Relaxed surfaces of InMgRh (P-62m)

Miller indices refer to the conventional cell with roughly a = 7.2 Å, c = 3.5 Å. A slab's termination, or an adsorbate's site, needn't be the most stable one. Unless it was free, the lattice is the bulk crystal's, which may come from another functional.

A (10-11) slab (24 In, 24 Mg and 24 Rh atoms), relaxed in r2SCAN with the first 30 atoms held:
72
Lattice="8.2781 0 0 1.1965 13.5772 0 0 0 25.7128" pbc="T T F"
In 4.907 5.625 10.838
In 1.366 12.414 10.838
Rh 5.934 3.095 10.961
Rh 2.393 9.884 10.961
Rh 1.795 0.936 11.435
Mg 7.888 5.126 11.435
Rh 6.532 7.725 11.435
Mg 4.347 11.915 11.435
Rh 2.393 5.566 11.909
Rh 7.13 12.354 11.909
In 4.447 1.067 12.032
In 0.906 7.856 12.032
Mg 7.362 1.175 12.523
Mg 3.821 7.964 12.523
In 1.366 3.217 12.856
In 6.104 10.005 12.856
Mg 4.347 3.92 13.19
Mg 9.084 10.709 13.19
In 6.104 6.249 13.681
In 2.563 13.038 13.681
Rh 7.13 3.719 13.804
Rh 3.59 10.508 13.804
Rh 2.991 1.56 14.278
Mg 0.806 5.75 14.278
Rh 7.729 8.349 14.278
Mg 5.543 12.539 14.278
Rh 3.59 6.19 14.752
Rh 8.327 12.979 14.752
In 5.643 1.691 14.875
In 2.102 8.48 14.875
In 6.97 1.701 7.161
Mg 1.924 2.693 7.661
Mg 6.697 9.453 7.749
In 3.747 5.052 7.879
In 8.374 11.87 7.9
Rh 4.782 2.586 8.442
Mg 6.712 4.551 8.521
Mg 3.128 11.319 8.529
Rh 0.566 0.309 8.596
Rh 5.429 7.033 8.696
Rh 1.089 9.483 8.662
In 3.292 0.361 8.798
In 8.09 7.125 8.898
Rh 1.297 4.891 9.216
Rh 5.903 11.665 9.177
Mg 2.669 7.314 9.542
Mg 6.119 0.461 9.727
In 4.811 9.317 9.945
In 8.403 2.564 9.993
Mg 3.126 3.267 10.428
Mg 7.75 10.122 10.482
Mg 5.067 8.687 15.22
Mg 0.318 1.805 15.28
In 7.376 10.658 15.707
In 2.601 3.869 15.787
Mg 2.076 11.292 15.965
Mg 5.508 4.522 16.17
Rh 8.295 4.241 16.532
Rh 4.808 11.069 16.49
In 7.343 6.783 16.822
Rh 4.069 1.968 16.951
Rh 4.659 7.03 17.05
Rh 8.945 8.991 17.117
Mg 1.968 6.4 17.177
Mg 6.643 13.144 17.195
In 3.71 13.381 17.229
Rh 8.126 0.04 17.265
In 6.66 2.309 17.798
In 3.273 9.196 17.829
Mg 1.355 2.371 18.009
Mg 6.237 9.259 17.997
In 8.886 11.319 18.569
